Relaxed surfaces of V2Mo13 (P-1)

Miller indices refer to the conventional cell with roughly a = 5.2 Å, b = 7.0 Å, c = 7.0 Å, alpha = 66.4°, beta = 82.2°, gamma = 82.2°. A slab's termination, or an adsorbate's site, needn't be the most stable one. Unless it was free, the lattice is the bulk crystal's, which may come from another functional.

A (113) slab with C added as an adsorbate (1 C, 52 Mo and 8 V atoms), relaxed in RPBE with the first 30 atoms held:
61
Lattice="8.1856 0 0 1.8206 12.8845 0 0 0 21.291" pbc="T T F"
Mo 1.835 1.268 6.124
Mo 4.559 1.29 6.131
Mo 7.277 1.303 6.134
Mo 2.723 3.896 6.122
Mo 5.469 3.856 6.137
Mo 8.179 3.866 6.136
Mo 6.378 6.433 6.128
Mo 3.626 6.452 6.141
Mo 1.826 8.982 6.132
Mo 4.541 9.023 6.135
Mo 7.286 9.023 6.129
Mo 2.738 11.59 6.127
Mo 8.175 11.598 6.118
V 0.924 6.456 6.202
V 5.462 11.594 6.182
Mo 5.459 0.007 8.267
Mo 8.185 0.007 8.263
Mo 0.899 2.587 8.277
Mo 3.656 2.576 8.269
V 6.374 2.585 8.273
Mo 7.282 5.133 8.282
Mo 1.822 5.165 8.28
Mo 4.551 5.156 8.279
V 2.727 7.727 8.262
Mo 5.452 7.724 8.266
Mo 8.2 7.722 8.274
Mo 3.644 10.297 8.273
Mo 6.365 10.321 8.277
Mo 9.106 10.299 8.274
Mo 4.556 12.871 8.277
Mo 1.823 1.286 10.506
Mo 4.554 1.267 10.507
Mo 7.289 1.297 10.501
Mo 5.51 3.818 10.475
Mo 2.744 3.868 10.53
V 8.216 3.861 10.533
Mo 6.374 6.413 10.539
Mo 0.921 6.454 10.529
Mo 3.64 6.451 10.545
Mo 1.793 9.035 10.479
Mo 4.528 9.028 10.526
Mo 7.248 9.02 10.524
Mo 2.742 11.607 10.516
V 5.466 11.597 10.514
Mo 8.166 11.609 10.512
Mo 3.654 10.379 12.648
V 7.265 12.857 12.603
Mo 0.004 0.007 12.678
Mo 3.64 2.464 12.674
Mo 6.444 2.483 12.673
Mo 0.918 2.578 12.677
Mo 4.784 4.858 12.705
Mo 7.395 5.126 12.669
Mo 1.911 5.2 12.66
Mo 5.356 7.726 12.66
Mo 8.117 7.759 12.696
V 2.502 8.004 12.656
Mo 6.356 10.353 12.681
Mo 9.029 10.364 12.669
Mo 4.568 12.868 12.664
C 3.634 6.476 13.016

A (113) slab with C added as an adsorbate (1 C, 52 Mo and 8 V atoms), relaxed in RPBE with the first 30 atoms held:
61
Lattice="8.1856 0 0 1.8206 12.8845 0 0 0 21.291" pbc="T T F"
Mo 1.835 1.268 6.124
Mo 4.559 1.29 6.131
Mo 7.277 1.303 6.134
Mo 2.723 3.896 6.122
Mo 5.469 3.856 6.137
Mo 8.179 3.866 6.136
Mo 6.378 6.433 6.128
Mo 3.626 6.452 6.141
Mo 1.826 8.982 6.132
Mo 4.541 9.023 6.135
Mo 7.286 9.023 6.129
Mo 2.738 11.59 6.127
Mo 8.175 11.598 6.118
V 0.924 6.456 6.202
V 5.462 11.594 6.182
Mo 5.459 0.007 8.267
Mo 8.185 0.007 8.263
Mo 0.899 2.587 8.277
Mo 3.656 2.576 8.269
V 6.374 2.585 8.273
Mo 7.282 5.133 8.282
Mo 1.822 5.165 8.28
Mo 4.551 5.156 8.279
V 2.727 7.727 8.262
Mo 5.452 7.724 8.266
Mo 8.2 7.722 8.274
Mo 3.644 10.297 8.273
Mo 6.365 10.321 8.277
Mo 9.106 10.299 8.274
Mo 4.556 12.871 8.277
Mo 1.838 1.272 10.507
Mo 4.554 1.277 10.497
Mo 7.28 1.296 10.498
Mo 5.501 3.849 10.526
V 8.221 3.816 10.468
Mo 2.751 3.873 10.529
Mo 0.908 6.414 10.54
Mo 6.37 6.436 10.541
Mo 3.642 6.469 10.527
Mo 1.795 8.999 10.526
Mo 7.247 9.023 10.531
Mo 4.511 9.058 10.48
Mo 2.729 11.608 10.52
V 5.469 11.603 10.517
Mo 8.18 11.6 10.503
V 2.632 7.75 12.63
V 7.274 12.874 12.597
Mo 2.759 0.006 12.666
Mo 8.167 0 12.68
Mo 0.992 2.514 12.66
Mo 3.663 2.536 12.699
Mo 6.36 2.456 12.665
Mo 7.504 4.84 12.675
Mo 1.924 5.136 12.69
Mo 4.631 5.185 12.668
Mo 8.106 7.691 12.673
Mo 5.231 8.034 12.711
Mo 9.083 10.306 12.688
Mo 3.567 10.372 12.67
Mo 6.368 10.441 12.652
C 6.368 6.429 13.104

A (113) slab (52 Mo and 8 V atoms), relaxed in RPBE with the first 30 atoms held:
60
Lattice="8.1856 0 0 1.8206 12.8845 0 0 0 21.291" pbc="T T F"
Mo 1.835 1.268 6.124
Mo 4.559 1.29 6.131
Mo 7.277 1.303 6.134
Mo 2.723 3.896 6.122
Mo 5.469 3.856 6.137
Mo 8.179 3.866 6.136
Mo 6.378 6.433 6.128
Mo 3.626 6.452 6.141
Mo 1.826 8.982 6.132
Mo 4.541 9.023 6.135
Mo 7.286 9.023 6.129
Mo 2.738 11.59 6.127
Mo 8.175 11.598 6.118
V 0.924 6.456 6.202
V 5.462 11.594 6.182
Mo 5.459 0.007 8.267
Mo 8.185 0.007 8.263
Mo 0.899 2.587 8.277
Mo 3.656 2.576 8.269
V 6.374 2.585 8.273
Mo 7.282 5.133 8.282
Mo 1.822 5.165 8.28
Mo 4.551 5.156 8.279
V 2.727 7.727 8.262
Mo 5.452 7.724 8.266
Mo 8.2 7.722 8.274
Mo 3.644 10.297 8.273
Mo 6.365 10.321 8.277
Mo 9.106 10.299 8.274
Mo 4.556 12.871 8.277
Mo 1.822 1.283 10.513
Mo 4.553 1.276 10.511
Mo 7.276 1.307 10.509
Mo 2.717 3.865 10.519
Mo 5.474 3.852 10.513
V 8.183 3.855 10.517
Mo 0.916 6.435 10.524
Mo 6.375 6.434 10.526
Mo 3.638 6.452 10.516
Mo 1.83 9.003 10.512
Mo 4.551 9.026 10.516
Mo 7.275 9.026 10.516
Mo 2.744 11.599 10.525
V 5.469 11.595 10.526
Mo 8.18 11.601 10.517
V 2.735 7.729 12.609
V 7.27 12.871 12.594
Mo 8.18 0.007 12.665
Mo 3.654 2.543 12.67
Mo 0.91 2.578 12.655
Mo 6.384 2.573 12.66
Mo 1.812 5.141 12.662
Mo 7.282 5.135 12.654
Mo 4.539 5.166 12.666
Mo 5.462 7.732 12.662
Mo 8.209 7.729 12.673
Mo 3.653 10.305 12.658
Mo 6.367 10.341 12.661
Mo 9.094 10.301 12.662
Mo 4.568 12.875 12.651

A (113) slab with O added as an adsorbate (52 Mo, 1 O and 8 V atoms), relaxed in RPBE with the first 30 atoms held:
61
Lattice="8.1856 0 0 1.8206 12.8845 0 0 0 21.291" pbc="T T F"
Mo 1.835 1.268 6.124
Mo 4.559 1.29 6.131
Mo 7.277 1.303 6.134
Mo 2.723 3.896 6.122
Mo 5.469 3.856 6.137
Mo 8.179 3.866 6.136
Mo 6.378 6.433 6.128
Mo 3.626 6.452 6.141
Mo 1.826 8.982 6.132
Mo 4.541 9.023 6.135
Mo 7.286 9.023 6.129
Mo 2.738 11.59 6.127
Mo 8.175 11.598 6.118
V 0.924 6.456 6.202
V 5.462 11.594 6.182
Mo 5.459 0.007 8.267
Mo 8.185 0.007 8.263
Mo 0.899 2.587 8.277
Mo 3.656 2.576 8.269
V 6.374 2.585 8.273
Mo 7.282 5.133 8.282
Mo 1.822 5.165 8.28
Mo 4.551 5.156 8.279
V 2.727 7.727 8.262
Mo 5.452 7.724 8.266
Mo 8.2 7.722 8.274
Mo 3.644 10.297 8.273
Mo 6.365 10.321 8.277
Mo 9.106 10.299 8.274
Mo 4.556 12.871 8.277
Mo 1.826 1.285 10.516
Mo 4.555 1.28 10.51
Mo 7.278 1.31 10.507
Mo 2.717 3.869 10.517
Mo 5.475 3.855 10.511
V 8.18 3.857 10.514
Mo 0.918 6.438 10.53
Mo 6.369 6.43 10.52
Mo 3.644 6.453 10.506
Mo 1.828 9.011 10.521
Mo 4.551 9.018 10.53
Mo 7.282 9.032 10.525
Mo 2.743 11.6 10.532
V 5.479 11.599 10.524
Mo 8.184 11.617 10.499
Mo 1.813 5.129 12.637
V 7.296 12.865 12.588
Mo 2.761 0.007 12.661
Mo 3.667 2.549 12.67
Mo 0.916 2.577 12.664
Mo 6.393 2.57 12.665
Mo 7.27 5.136 12.651
Mo 4.522 5.188 12.663
Mo 5.452 7.74 12.669
Mo 8.173 7.673 12.702
V 2.699 7.753 12.72
Mo 6.386 10.345 12.654
Mo 9.119 10.317 12.728
Mo 3.745 10.382 12.652
Mo 10 12.878 12.662
O 1.446 8.652 13.849

A (113) slab with O added as an adsorbate (52 Mo, 1 O and 8 V atoms), relaxed in RPBE with the first 30 atoms held:
61
Lattice="8.1856 0 0 1.8206 12.8845 0 0 0 21.291" pbc="T T F"
Mo 1.835 1.268 6.124
Mo 4.559 1.29 6.131
Mo 7.277 1.303 6.134
Mo 2.723 3.896 6.122
Mo 5.469 3.856 6.137
Mo 8.179 3.866 6.136
Mo 6.378 6.433 6.128
Mo 3.626 6.452 6.141
Mo 1.826 8.982 6.132
Mo 4.541 9.023 6.135
Mo 7.286 9.023 6.129
Mo 2.738 11.59 6.127
Mo 8.175 11.598 6.118
V 0.924 6.456 6.202
V 5.462 11.594 6.182
Mo 5.459 0.007 8.267
Mo 8.185 0.007 8.263
Mo 0.899 2.587 8.277
Mo 3.656 2.576 8.269
V 6.374 2.585 8.273
Mo 7.282 5.133 8.282
Mo 1.822 5.165 8.28
Mo 4.551 5.156 8.279
V 2.727 7.727 8.262
Mo 5.452 7.724 8.266
Mo 8.2 7.722 8.274
Mo 3.644 10.297 8.273
Mo 6.365 10.321 8.277
Mo 9.106 10.299 8.274
Mo 4.556 12.871 8.277
Mo 1.81 1.281 10.498
Mo 4.548 1.281 10.52
Mo 7.278 1.307 10.503
Mo 2.72 3.863 10.521
Mo 5.479 3.853 10.507
V 8.187 3.851 10.515
Mo 0.914 6.432 10.526
Mo 6.373 6.429 10.525
Mo 3.635 6.452 10.516
Mo 1.821 9.006 10.51
Mo 4.552 9.022 10.523
Mo 7.267 9.012 10.5
Mo 2.743 11.606 10.532
V 5.469 11.599 10.543
Mo 8.174 11.598 10.53
Mo 0.92 2.56 12.649
Mo 3.654 2.577 12.64
Mo 6.398 2.59 12.65
V 2.729 7.719 12.623
Mo 0.02 0.002 12.667
V 5.51 0.05 12.67
Mo 7.274 5.141 12.664
Mo 1.799 5.151 12.665
Mo 4.53 5.184 12.674
Mo 5.452 7.734 12.67
Mo 8.178 7.732 12.667
Mo 3.573 10.223 12.652
Mo 6.36 10.33 12.716
Mo 9.097 10.273 12.653
Mo 4.588 12.872 12.704
O 6.086 12.026 13.826

A (113) slab with O added as an adsorbate (52 Mo, 1 O and 8 V atoms), relaxed in RPBE with the first 30 atoms held:
61
Lattice="8.1856 0 0 1.8206 12.8845 0 0 0 21.291" pbc="T T F"
Mo 1.835 1.268 6.124
Mo 4.559 1.29 6.131
Mo 7.277 1.303 6.134
Mo 2.723 3.896 6.122
Mo 5.469 3.856 6.137
Mo 8.179 3.866 6.136
Mo 6.378 6.433 6.128
Mo 3.626 6.452 6.141
Mo 1.826 8.982 6.132
Mo 4.541 9.023 6.135
Mo 7.286 9.023 6.129
Mo 2.738 11.59 6.127
Mo 8.175 11.598 6.118
V 0.924 6.456 6.202
V 5.462 11.594 6.182
Mo 5.459 0.007 8.267
Mo 8.185 0.007 8.263
Mo 0.899 2.587 8.277
Mo 3.656 2.576 8.269
V 6.374 2.585 8.273
Mo 7.282 5.133 8.282
Mo 1.822 5.165 8.28
Mo 4.551 5.156 8.279
V 2.727 7.727 8.262
Mo 5.452 7.724 8.266
Mo 8.2 7.722 8.274
Mo 3.644 10.297 8.273
Mo 6.365 10.321 8.277
Mo 9.106 10.299 8.274
Mo 4.556 12.871 8.277
Mo 1.826 1.302 10.494
Mo 4.55 1.279 10.519
Mo 7.288 1.309 10.504
Mo 2.722 3.869 10.518
Mo 5.479 3.853 10.518
V 8.186 3.863 10.517
Mo 0.918 6.434 10.525
Mo 6.374 6.439 10.526
Mo 3.635 6.453 10.512
Mo 1.825 8.998 10.503
Mo 4.555 9.029 10.531
Mo 7.289 9.024 10.5
Mo 2.753 11.605 10.54
V 5.474 11.602 10.545
Mo 8.183 11.596 10.526
V 5.53 0.046 12.576
V 2.724 7.732 12.612
Mo 5.458 7.717 12.64
Mo 0.008 0.025 12.655
Mo 2.774 0.004 12.729
Mo 3.65 2.542 12.672
Mo 0.929 2.578 12.652
Mo 6.4 2.591 12.666
Mo 7.293 5.141 12.658
Mo 1.818 5.153 12.666
Mo 4.546 5.174 12.67
Mo 8.191 7.756 12.666
Mo 3.597 10.258 12.689
Mo 9.089 10.302 12.67
Mo 6.372 10.373 12.734
O 4.956 11.258 13.909
